Relaxed structures: Pna21 CdP2(100) on I4/mmm Bi2O2Se(112)

4 cells of CdP2(100) on 3 of Bi2O2Se(112), with [010] along [1-10]; the film is strained by +1.7% and −2.8% in the plane and +0.5% along its normal. The learned potential PET-MAD placed the film on the substrate, for up to three pairs of terminations. DFT then relaxed up to 6 Å on each side of the interface, with the rest of the substrate held and the rest of the film rigid, and the same atoms of each slab alone.

The interface (54 Bi, 32 Cd, 54 O, 64 P and 27 Se atoms), relaxed in r2SCAN+rVV10:
231
Lattice="5.4935 0 0 0 20.1024 0 0 0 53.76" pbc="T T F"
Bi 2.745 0.804 6.675
Bi 2.745 7.505 6.675
Bi 2.745 14.206 6.675
Se 5.486 2.231 7.036
O 1.435 5.794 7.013
O 4.054 5.794 7.012
Se 5.486 8.931 7.036
O 1.435 12.495 7.013
O 4.054 12.495 7.012
Se 5.486 15.632 7.036
O 1.435 19.196 7.013
O 4.054 19.196 7.012
Bi 2.744 4.15 7.647
Bi 2.744 10.851 7.647
Bi 2.744 17.552 7.647
Bi 5.492 6.309 8.599
Bi 5.492 13.01 8.599
Bi 5.492 19.71 8.599
Se 2.746 1.183 9.4
O 1.396 4.517 9.418
O 4.093 4.517 9.415
Se 2.746 7.884 9.4
O 1.396 11.218 9.418
O 4.093 11.218 9.415
Se 2.746 14.585 9.4
O 1.396 17.919 9.418
O 4.093 17.919 9.415
Bi 0.001 2.854 10.102
Bi 0.001 9.555 10.102
Bi 0.001 16.256 10.102
Bi 2.747 5.119 11.197
Bi 2.747 11.819 11.197
Bi 2.747 18.52 11.197
Se 0 0.055 11.933
O 1.373 3.405 11.933
O 4.12 3.405 11.933
Se 0 6.756 11.933
O 1.373 10.106 11.933
O 4.12 10.106 11.933
Se 0 13.456 11.933
O 1.373 16.807 11.933
O 4.12 16.807 11.933
Bi 2.747 1.692 12.668
Bi 2.747 8.393 12.668
Bi 2.747 15.093 12.668
Bi 0 3.993 13.702
Bi 0 10.693 13.702
Bi 0 17.394 13.702
O 1.373 2.279 14.438
O 4.12 2.279 14.438
Se 2.747 5.63 14.438
O 1.373 8.98 14.438
O 4.12 8.98 14.438
Se 2.747 12.33 14.438
O 1.373 15.681 14.438
O 4.12 15.681 14.438
Se 2.747 19.031 14.438
Bi 0 0.566 15.174
Bi 0 7.267 15.174
Bi 0 13.967 15.174
Bi 2.747 2.867 16.208
Bi 2.747 9.568 16.208
Bi 2.747 16.268 16.208
O 1.373 1.153 16.943
O 4.12 1.153 16.943
Se 0 4.504 16.943
O 1.373 7.854 16.943
O 4.12 7.854 16.943
Se 0 11.205 16.943
O 1.373 14.555 16.943
O 4.12 14.555 16.943
Se 0 17.905 16.943
Bi 2.747 6.141 17.679
Bi 2.747 12.842 17.679
Bi 2.747 19.542 17.679
Bi 0 1.741 18.713
Bi 0 8.441 18.713
Bi 0 15.142 18.713
O 1.373 0.027 19.449
O 4.12 0.027 19.449
Se 2.747 3.378 19.449
O 1.373 6.728 19.449
O 4.12 6.728 19.449
Se 2.747 10.079 19.449
O 1.373 13.429 19.449
O 4.12 13.429 19.449
Se 2.747 16.779 19.449
Bi 0 5.015 20.184
Bi 0 11.716 20.184
Bi 0 18.416 20.184
Bi 2.747 0.615 21.218
Bi 2.747 7.316 21.218
Bi 2.747 14.016 21.218
Se 0 2.252 21.954
O 1.373 5.602 21.954
O 4.12 5.602 21.954
Se 0 8.953 21.954
O 1.373 12.303 21.954
O 4.12 12.303 21.954
Se 0 15.653 21.954
O 1.373 19.004 21.954
O 4.12 19.004 21.954
Bi 2.76 3.868 22.659
Bi 2.744 10.595 22.744
Bi 2.747 17.335 22.7
Bi 0.031 6.191 23.694
Bi 5.485 19.621 23.713
Bi 0.009 12.863 23.753
Se 2.734 7.802 24.293
Se 2.766 1.122 24.379
O 4.133 4.444 24.436
O 1.402 4.487 24.42
O 1.387 17.931 24.449
Se 2.703 14.443 24.497
O 4.103 17.93 24.454
O 4.107 11.137 24.576
O 1.358 11.154 24.55
Bi 0.045 2.73 25.241
Bi 0.013 16.202 25.186
Bi 0.028 9.501 25.289
Bi 2.806 4.905 26.134
Bi 2.735 18.357 26.261
Bi 2.811 11.563 26.465
O 1.517 3.265 26.785
O 1.426 16.662 26.773
O 4.111 16.689 26.828
Se 0.073 0.11 26.904
Se 5.376 13.458 26.909
O 4.189 3.318 26.982
O 1.444 9.857 27.05
Se 0.093 6.559 27.072
O 4.171 9.924 27.138
Bi 2.753 8.069 27.316
Bi 2.817 15.06 27.27
Bi 2.825 1.647 27.459
Cd 0.075 4.568 28.956
Cd 0.018 9.855 29.097
Cd 0.26 14.437 29.437
Cd 0.254 19.52 29.447
P 2.22 17.841 29.522
P 2.236 12.731 29.556
P 1.977 2.86 29.741
P 1.863 8.018 29.841
P 3.641 3.867 30.684
P 3.592 8.905 30.752
P 3.65 13.848 30.751
P 1.171 16.398 30.835
P 3.64 18.892 30.762
P 1.08 6.262 30.88
P 1.14 11.412 30.903
P 1.142 1.294 31.01
P 2.693 5.373 32.004
P 2.699 15.384 32
P 2.755 0.329 32.07
P 2.681 10.413 32.058
Cd 4.578 2.108 32.35
Cd 4.592 7.1 32.334
Cd 4.622 17.097 32.334
Cd 4.592 12.108 32.376
Cd 1.858 4.562 34.282
Cd 1.858 9.587 34.282
Cd 1.858 14.613 34.282
Cd 1.858 19.639 34.282
P 5.457 2.825 34.612
P 5.457 7.85 34.612
P 5.457 12.876 34.612
P 5.457 17.901 34.612
P 3.898 3.817 35.732
P 3.898 8.843 35.732
P 3.898 13.868 35.732
P 3.898 18.894 35.732
P 0.892 1.299 35.891
P 0.892 6.325 35.891
P 0.892 11.351 35.891
P 0.892 16.376 35.891
P 4.838 0.313 37.016
P 4.838 5.338 37.016
P 4.838 10.364 37.016
P 4.838 15.389 37.016
Cd 2.941 2.033 37.331
Cd 2.941 7.059 37.331
Cd 2.941 12.084 37.331
Cd 2.941 17.11 37.331
Cd 0.193 4.545 39.275
Cd 0.193 9.571 39.275
Cd 0.193 14.596 39.275
Cd 0.193 19.622 39.275
P 2.087 2.822 39.591
P 2.087 7.848 39.591
P 2.087 12.873 39.591
P 2.087 17.899 39.591
P 3.635 3.814 40.712
P 3.635 8.839 40.712
P 3.635 13.865 40.712
P 3.635 18.89 40.712
P 1.152 1.302 40.877
P 1.152 6.327 40.877
P 1.152 11.353 40.877
P 1.152 16.379 40.877
P 2.715 0.313 41.995
P 2.715 5.339 41.995
P 2.715 10.364 41.995
P 2.715 15.39 41.995
Cd 4.608 2.054 42.32
Cd 4.608 7.08 42.32
Cd 4.608 12.106 42.32
Cd 4.608 17.131 42.32
Cd 1.84 4.554 44.226
Cd 1.84 9.58 44.226
Cd 1.84 14.605 44.226
Cd 1.84 19.631 44.226
P 5.485 2.813 44.557
P 5.485 7.839 44.557
P 5.485 12.865 44.557
P 5.485 17.89 44.557
P 3.945 3.892 45.623
P 3.945 8.918 45.623
P 3.945 13.944 45.623
P 3.945 18.969 45.623
P 0.825 1.252 45.874
P 0.825 6.278 45.874
P 0.825 11.303 45.874
P 0.825 16.329 45.874
Cd 3.059 1.853 46.826
Cd 3.059 6.878 46.826
Cd 3.059 11.904 46.826
Cd 3.059 16.93 46.826
P 4.935 0.151 47.134
P 4.935 5.177 47.134
P 4.935 10.203 47.134
P 4.935 15.228 47.134

The strained slab of Pna21 CdP2(100) alone (32 Cd and 64 P atoms), relaxed in r2SCAN+rVV10:
96
Lattice="5.4935 0 0 0 20.1024 0 0 0 30.72" pbc="T T F"
P 2.219 2.626 6.527
P 2.219 7.651 6.527
P 2.219 12.677 6.527
P 2.219 17.702 6.527
Cd 0.34 4.321 6.833
Cd 0.34 9.347 6.833
Cd 0.34 14.372 6.833
Cd 0.34 19.398 6.833
P 3.602 3.723 7.79
P 3.602 8.749 7.79
P 3.602 13.775 7.79
P 3.602 18.8 7.79
P 1.23 1.337 8.034
P 1.23 6.362 8.034
P 1.23 11.388 8.034
P 1.23 16.413 8.034
P 2.768 0.262 9.106
P 2.768 5.288 9.106
P 2.768 10.313 9.106
P 2.768 15.339 9.106
Cd 4.62 1.998 9.436
Cd 4.62 7.024 9.436
Cd 4.62 12.049 9.436
Cd 4.62 17.075 9.436
Cd 1.892 4.516 11.341
Cd 1.892 9.542 11.341
Cd 1.892 14.567 11.341
Cd 1.892 19.593 11.341
P 5.491 2.779 11.671
P 5.491 7.805 11.671
P 5.491 12.83 11.671
P 5.491 17.856 11.671
P 3.933 3.771 12.791
P 3.933 8.797 12.791
P 3.933 13.823 12.791
P 3.933 18.848 12.791
P 0.926 1.254 12.949
P 0.926 6.279 12.949
P 0.926 11.305 12.949
P 0.926 16.331 12.949
P 4.873 0.267 14.075
P 4.873 5.293 14.075
P 4.873 10.318 14.075
P 4.873 15.344 14.075
Cd 2.975 1.988 14.39
Cd 2.975 7.013 14.39
Cd 2.975 12.039 14.39
Cd 2.975 17.064 14.39
Cd 0.227 4.5 16.334
Cd 0.227 9.525 16.334
Cd 0.227 14.551 16.334
Cd 0.227 19.576 16.334
P 2.122 2.776 16.65
P 2.122 7.802 16.65
P 2.122 12.828 16.65
P 2.122 17.853 16.65
P 3.67 3.768 17.771
P 3.67 8.794 17.771
P 3.67 13.819 17.771
P 3.67 18.845 17.771
P 1.187 1.256 17.936
P 1.187 6.282 17.936
P 1.187 11.307 17.936
P 1.187 16.333 17.936
P 2.75 0.268 19.054
P 2.75 5.293 19.054
P 2.75 10.319 19.054
P 2.75 15.344 19.054
Cd 4.643 2.009 19.379
Cd 4.643 7.034 19.379
Cd 4.643 12.06 19.379
Cd 4.643 17.086 19.379
Cd 1.874 4.508 21.285
Cd 1.874 9.534 21.285
Cd 1.874 14.56 21.285
Cd 1.874 19.585 21.285
P 0.026 2.768 21.616
P 0.026 7.793 21.616
P 0.026 12.819 21.616
P 0.026 17.845 21.616
P 3.98 3.847 22.682
P 3.98 8.872 22.682
P 3.98 13.898 22.682
P 3.98 18.924 22.682
P 0.86 1.206 22.934
P 0.86 6.232 22.934
P 0.86 11.258 22.934
P 0.86 16.283 22.934
Cd 3.094 1.807 23.885
Cd 3.094 6.833 23.885
Cd 3.094 11.858 23.885
Cd 3.094 16.884 23.885
P 4.97 0.106 24.193
P 4.97 5.131 24.193
P 4.97 10.157 24.193
P 4.97 15.183 24.193
